Relaxed structures from a DFT study of Mo(CO)4 adsorbed on Si-terminated Mo3Si(110)

They can include metastable forms and reference structures, such as a clean host or a free molecule. Learned potentials proposed many of the starting structures, and made any amorphous part.

A slab (C4Mo49O4Si24), relaxed in rev-vdW-DF2 with the first 32 atoms held:
81
Lattice="11.9807 0 0 -3.9936 11.2955 0 0 0 25" pbc="T T F"
Si 5.99 0 6
Si 9.984 1.412 6
Si 1.997 2.824 6
Si 5.99 4.236 6
Si -1.997 5.648 6
Si 1.997 7.06 6
Si 5.99 8.472 6
Si -1.997 9.884 6
Mo 0.499 0.706 6.865
Mo 3.494 0.706 6.865
Mo -0.499 3.53 6.865
Mo 8.486 3.53 6.865
Mo 4.493 6.354 6.865
Mo 7.488 6.354 6.865
Mo 0.499 9.178 6.865
Mo 3.494 9.178 6.865
Mo 7.987 0.706 7.729
Mo 5.99 2.118 7.729
Mo 3.994 3.53 7.729
Mo 1.997 4.942 7.729
Mo 0 6.354 7.729
Mo -1.997 7.766 7.729
Mo 7.987 9.178 7.729
Mo 5.99 10.589 7.729
Mo 1.498 2.118 8.594
Mo 10.483 2.118 8.594
Mo 6.489 4.942 8.594
Mo 9.485 4.942 8.594
Mo 2.496 7.766 8.594
Mo 5.491 7.766 8.594
Mo -1.498 10.589 8.594
Mo 1.498 10.589 8.594
Si 0.001 0.007 9.431
Si 3.985 1.402 9.436
Si 8.002 2.835 9.441
Si -0.014 4.22 9.444
Si 4.007 5.664 9.444
Si 7.972 7.049 9.441
Si 0.008 8.481 9.436
Si 3.993 9.877 9.431
Mo 9.43 0.622 10.34
Mo 6.549 0.791 10.309
Mo 5.431 3.451 10.318
Mo 2.555 3.617 10.319
Mo 1.438 6.267 10.319
Mo -1.437 6.432 10.318
Mo -2.555 9.092 10.309
Mo 6.545 9.261 10.34
Mo 2 0.708 11.151
Mo -0.004 2.111 11.154
Mo 9.982 3.525 11.178
Mo 7.987 4.942 11.163
Mo 5.993 6.359 11.178
Mo 3.998 7.772 11.154
Mo 1.994 9.175 11.151
Mo 0 10.59 11.151
Mo 4.444 2.06 12.107
Mo 7.514 2.192 12.093
Mo 0.46 4.878 12.112
Mo 3.534 5.005 12.112
Mo 8.46 7.691 12.093
Mo -0.45 7.823 12.107
Mo 4.402 10.489 12.122
Mo 7.579 10.691 12.122
Si 6.014 0.071 12.672
Si 9.918 1.359 12.726
Si 2.036 2.882 12.685
Si 5.938 4.174 12.691
Si -1.945 5.71 12.691
Si 1.958 7.002 12.686
Si 6.057 8.525 12.726
Si -2.02 9.813 12.672
Mo 5.991 10.591 14.533
C 4.096 9.9 14.868
C 7.887 11.28 14.867
O 0.889 0.418 15.284
O 3.107 9.465 15.285
C 9.479 0.704 15.865
C 6.497 9.185 15.868
O 9.158 1.518 16.62
O 6.817 8.372 16.625

A slab (C4Mo49O4Si24), relaxed in rev-vdW-DF2 with the first 32 atoms held:
81
Lattice="11.9807 0 0 -3.9936 11.2955 0 0 0 25" pbc="T T F"
Si 5.99 0 6
Si 9.984 1.412 6
Si 1.997 2.824 6
Si 5.99 4.236 6
Si -1.997 5.648 6
Si 1.997 7.06 6
Si 5.99 8.472 6
Si -1.997 9.884 6
Mo 0.499 0.706 6.865
Mo 3.494 0.706 6.865
Mo -0.499 3.53 6.865
Mo 8.486 3.53 6.865
Mo 4.493 6.354 6.865
Mo 7.488 6.354 6.865
Mo 0.499 9.178 6.865
Mo 3.494 9.178 6.865
Mo 7.987 0.706 7.729
Mo 5.99 2.118 7.729
Mo 3.994 3.53 7.729
Mo 1.997 4.942 7.729
Mo 0 6.354 7.729
Mo -1.997 7.766 7.729
Mo 7.987 9.178 7.729
Mo 5.99 10.589 7.729
Mo 1.498 2.118 8.594
Mo 10.483 2.118 8.594
Mo 6.489 4.942 8.594
Mo 9.485 4.942 8.594
Mo 2.496 7.766 8.594
Mo 5.491 7.766 8.594
Mo -1.498 10.589 8.594
Mo 1.498 10.589 8.594
Si 0.013 0.016 9.444
Si 3.979 1.401 9.441
Si 7.995 2.833 9.436
Si -0.001 4.229 9.43
Si 3.994 5.655 9.431
Si 7.979 7.05 9.436
Si 0.015 8.482 9.441
Si 3.98 9.867 9.444
Mo 9.425 0.619 10.318
Mo 6.55 0.785 10.318
Mo 5.431 3.445 10.309
Mo 2.55 3.614 10.339
Mo 1.442 6.27 10.34
Mo -1.439 6.439 10.309
Mo -2.557 9.099 10.318
Mo 6.548 9.265 10.319
Mo 1.999 0.711 11.178
Mo 0.003 2.124 11.153
Mo 9.98 3.528 11.15
Mo 7.986 4.942 11.151
Mo 5.993 6.356 11.152
Mo 3.989 7.759 11.155
Mo 1.994 9.172 11.178
Mo 0 10.589 11.163
Mo 4.466 2.043 12.093
Mo 7.537 2.176 12.107
Mo 0.406 4.839 12.122
Mo 3.584 5.042 12.122
Mo 8.437 7.708 12.107
Mo -0.474 7.84 12.093
Mo 4.453 10.526 12.112
Mo 7.527 10.653 12.112
Si 6.042 0.062 12.691
Si 9.944 1.354 12.685
Si 2.063 2.876 12.725
Si 5.966 4.166 12.673
Si -1.974 5.718 12.672
Si 1.929 7.005 12.727
Si 6.029 8.529 12.686
Si -2.049 9.822 12.691
Mo 1.986 4.938 14.533
C 0.097 4.227 14.861
C 3.871 5.65 14.874
O -0.89 3.78 15.271
O 4.856 6.095 15.29
C 2.505 3.53 15.862
C 1.455 6.333 15.87
O 2.836 2.718 16.613
O 1.117 7.139 16.625

A slab (C4Mo49O4Si24), relaxed in rev-vdW-DF2 with the first 32 atoms held:
81
Lattice="11.9807 0 0 -3.9936 11.2955 0 0 0 25" pbc="T T F"
Si 5.99 0 6
Si 9.984 1.412 6
Si 1.997 2.824 6
Si 5.99 4.236 6
Si -1.997 5.648 6
Si 1.997 7.06 6
Si 5.99 8.472 6
Si -1.997 9.884 6
Mo 0.499 0.706 6.865
Mo 3.494 0.706 6.865
Mo -0.499 3.53 6.865
Mo 8.486 3.53 6.865
Mo 4.493 6.354 6.865
Mo 7.488 6.354 6.865
Mo 0.499 9.178 6.865
Mo 3.494 9.178 6.865
Mo 7.987 0.706 7.729
Mo 5.99 2.118 7.729
Mo 3.994 3.53 7.729
Mo 1.997 4.942 7.729
Mo 0 6.354 7.729
Mo -1.997 7.766 7.729
Mo 7.987 9.178 7.729
Mo 5.99 10.589 7.729
Mo 1.498 2.118 8.594
Mo 10.483 2.118 8.594
Mo 6.489 4.942 8.594
Mo 9.485 4.942 8.594
Mo 2.496 7.766 8.594
Mo 5.491 7.766 8.594
Mo -1.498 10.589 8.594
Mo 1.498 10.589 8.594
Si 0.009 0.011 9.436
Si 3.983 1.4 9.439
Si 7.997 2.833 9.439
Si -0.009 4.227 9.439
Si 4.004 5.66 9.439
Si 7.978 7.048 9.436
Si 0.008 8.48 9.442
Si 3.986 9.875 9.442
Mo 9.426 0.633 10.332
Mo 6.548 0.797 10.317
Mo 5.436 3.438 10.316
Mo 2.551 3.622 10.316
Mo 1.439 6.263 10.317
Mo -1.439 6.426 10.332
Mo -2.554 9.095 10.308
Mo 6.548 9.261 10.308
Mo 0.008 2.123 11.134
Mo 9.984 3.53 11.138
Mo 7.98 4.936 11.135
Mo 1.998 0.705 11.162
Mo 5.989 6.355 11.162
Mo 3.988 7.76 11.164
Mo 1.997 9.178 11.169
Mo 0.006 10.595 11.164
Mo 4.457 2.053 12.109
Mo 7.548 2.224 12.13
Mo 0.439 4.835 12.131
Mo 3.53 5.006 12.109
Mo 8.45 7.701 12.091
Mo -0.452 7.845 12.083
Mo 4.446 10.511 12.083
Mo 7.524 10.654 12.091
Si 6.055 0.078 12.693
Si 9.94 1.345 12.738
Si 2.057 2.881 12.677
Si 5.93 4.178 12.676
Si -1.953 5.715 12.739
Si 1.932 6.982 12.693
Si 6.04 8.536 12.682
Si -2.046 9.82 12.682
Mo 9.982 3.53 14.217
C -0.446 2.28 14.69
C 8.432 4.782 14.687
O 0.339 1.607 15.214
O 7.649 5.458 15.21
C 9.01 2.396 15.547
C -1.039 4.658 15.561
O 8.431 1.774 16.328
O -0.47 5.277 16.352

A slab (C4Mo49O4Si24), relaxed in rev-vdW-DF2 with the first 32 atoms held:
81
Lattice="11.9807 0 0 -3.9936 11.2955 0 0 0 25" pbc="T T F"
Si 5.99 0 6
Si 9.984 1.412 6
Si 1.997 2.824 6
Si 5.99 4.236 6
Si -1.997 5.648 6
Si 1.997 7.06 6
Si 5.99 8.472 6
Si -1.997 9.884 6
Mo 0.499 0.706 6.865
Mo 3.494 0.706 6.865
Mo -0.499 3.53 6.865
Mo 8.486 3.53 6.865
Mo 4.493 6.354 6.865
Mo 7.488 6.354 6.865
Mo 0.499 9.178 6.865
Mo 3.494 9.178 6.865
Mo 7.987 0.706 7.729
Mo 5.99 2.118 7.729
Mo 3.994 3.53 7.729
Mo 1.997 4.942 7.729
Mo 0 6.354 7.729
Mo -1.997 7.766 7.729
Mo 7.987 9.178 7.729
Mo 5.99 10.589 7.729
Mo 1.498 2.118 8.594
Mo 10.483 2.118 8.594
Mo 6.489 4.942 8.594
Mo 9.485 4.942 8.594
Mo 2.496 7.766 8.594
Mo 5.491 7.766 8.594
Mo -1.498 10.589 8.594
Mo 1.498 10.589 8.594
Si 0.003 0.009 9.432
Si 3.987 1.408 9.439
Si 7.985 2.84 9.442
Si -0.005 4.223 9.434
Si 3.988 5.652 9.428
Si 7.984 7.048 9.443
Si 0.015 8.476 9.443
Si 3.985 9.871 9.431
Mo 9.423 0.62 10.309
Mo 6.55 0.786 10.309
Mo 5.409 3.477 10.341
Mo 2.561 3.628 10.312
Mo 1.466 6.254 10.329
Mo -1.448 6.442 10.319
Mo -2.543 9.106 10.299
Mo 6.553 9.247 10.335
Mo 5.966 6.353 11.098
Mo 3.987 7.77 11.14
Mo 1.993 0.699 11.158
Mo -0.002 2.115 11.151
Mo 9.971 3.521 11.158
Mo 7.975 4.934 11.172
Mo 1.996 9.182 11.163
Mo -0.004 10.582 11.16
Mo 4.435 2.025 12.069
Mo 7.531 2.155 12.096
Mo 0.434 4.852 12.068
Mo 8.436 7.682 12.108
Mo -0.465 7.815 12.114
Mo 4.461 10.518 12.108
Mo 7.546 10.673 12.07
Mo 3.585 5.092 12.332
Si 6.041 0.053 12.685
Si 9.935 1.341 12.684
Si 2.055 2.903 12.656
Si -1.957 5.694 12.688
Si 1.943 7.024 12.697
Si 6.019 8.546 12.742
Si -2.056 9.803 12.692
Si 5.963 4.126 12.754
Mo 6.585 6.305 13.923
C 3.307 4.934 14.33
C 8.052 7.131 14.989
C 5.247 7.255 15.027
C 6.625 4.899 15.365
O 3.141 4.835 15.47
O 8.838 7.576 15.718
O 4.467 7.802 15.691
O 6.653 4.147 16.243

A slab (C4Mo49O4Si24), relaxed in rev-vdW-DF2 with the first 32 atoms held:
81
Lattice="11.9807 0 0 -3.9936 11.2955 0 0 0 25" pbc="T T F"
Si 5.99 0 6
Si 9.984 1.412 6
Si 1.997 2.824 6
Si 5.99 4.236 6
Si -1.997 5.648 6
Si 1.997 7.06 6
Si 5.99 8.472 6
Si -1.997 9.884 6
Mo 0.499 0.706 6.865
Mo 3.494 0.706 6.865
Mo -0.499 3.53 6.865
Mo 8.486 3.53 6.865
Mo 4.493 6.354 6.865
Mo 7.488 6.354 6.865
Mo 0.499 9.178 6.865
Mo 3.494 9.178 6.865
Mo 7.987 0.706 7.729
Mo 5.99 2.118 7.729
Mo 3.994 3.53 7.729
Mo 1.997 4.942 7.729
Mo 0 6.354 7.729
Mo -1.997 7.766 7.729
Mo 7.987 9.178 7.729
Mo 5.99 10.589 7.729
Mo 1.498 2.118 8.594
Mo 10.483 2.118 8.594
Mo 6.489 4.942 8.594
Mo 9.485 4.942 8.594
Mo 2.496 7.766 8.594
Mo 5.491 7.766 8.594
Mo -1.498 10.589 8.594
Mo 1.498 10.589 8.594
Si 0.008 0.012 9.431
Si 3.978 1.408 9.443
Si 7.99 2.836 9.444
Si 0.006 4.231 9.428
Si 3.999 5.661 9.434
Si 7.989 7.043 9.442
Si 0.006 8.476 9.439
Si 3.991 9.874 9.432
Mo 9.421 0.636 10.334
Mo 6.537 0.778 10.3
Mo 5.441 3.442 10.319
Mo 2.528 3.63 10.329
Mo 1.433 6.256 10.312
Mo -1.416 6.406 10.342
Mo -2.557 9.097 10.309
Mo 6.551 9.264 10.31
Mo 0.006 2.114 11.139
Mo 10.008 3.531 11.098
Mo 1.997 0.701 11.162
Mo 7.999 4.95 11.173
Mo 6.004 6.363 11.157
Mo 3.995 7.769 11.151
Mo 2 9.185 11.158
Mo 0.004 10.597 11.16
Mo 4.458 2.069 12.115
Mo 7.537 2.202 12.11
Mo 3.559 5.032 12.068
Mo 8.443 7.728 12.097
Mo -0.441 7.859 12.069
Mo 4.434 10.507 12.071
Mo 7.52 10.662 12.108
Mo 0.411 4.791 12.331
Si 6.05 0.081 12.693
Si 9.953 1.338 12.742
Si 2.051 2.858 12.696
Si 5.949 4.19 12.688
Si 1.938 6.98 12.656
Si 6.039 8.542 12.684
Si -2.047 9.83 12.685
Si -1.968 5.757 12.754
Mo 9.405 3.578 13.925
C 0.694 4.936 14.329
C 10.737 2.604 15.014
C 7.923 2.785 14.994
C 9.426 4.971 15.382
O 0.864 5.027 15.47
O -0.461 2.05 15.67
O 7.125 2.358 15.721
O 9.449 5.709 16.27
